Relaxed crystal structures

Bi3SbSe6 (Pmc21), relaxed in r2SCAN+rVV10:
{"group": "Pmc2_1", "cell": {"a": 4.084, "b": 11.529, "c": 12.05}, "sites": [["Sb", "2a", 0, 0.9258, 0.524], ["Bi", "2b", 0.5, 0.2143, 0.6486], ["Bi", "2b", 0.5, 0.5804, 0.4729], ["Bi", "2a", 0, 0.2845, 0.343], ["Se", "2b", 0.5, 0.8065, 0.6209], ["Se", "2a", 0, 0.0519, 0.7108], ["Se", "2b", 0.5, 0.1153, 0.444], ["Se", "2a", 0, 0.7026, 0.3692], ["Se", "2b", 0.5, 0.4449, 0.2787], ["Se", "2a", 0, 0.3829, 0.5482]]}

PtPb2Bi2 (P4bm), relaxed in r2SCAN+rVV10:
{"group": "P4bm", "cell": {"a": 6.744, "c": 6.04}, "sites": [["Pt", "2a", 0, 0, 0], ["Pb", "4c", 0.1775, 0.6775, 0.2681], ["Bi", "4c", 0.332, 0.832, 0.7655]]}

Bi3SbS6 (Cm), relaxed in r2SCAN+rVV10:
{"group": "Cm", "cell": {"a": 14.139, "b": 3.954, "c": 9.572, "beta": 97.58}, "sites": [["Sb", "2a", 0.618, 0, 0.447], ["Bi", "2a", 0.3826, 0, 0.5052], ["Bi", "2a", 0.1806, 0, 0.1021], ["Bi", "2a", 0.8084, 0, 0.842], ["S", "2a", 0.0352, 0, 0.2962], ["S", "2a", 0.9612, 0, 0.6713], ["S", "2a", 0.7594, 0, 0.3216], ["S", "2a", 0.23, 0, 0.6288], ["S", "2a", 0.3625, 0, 0.0305], ["S", "2a", 0.6246, 0, 0.9189]]}
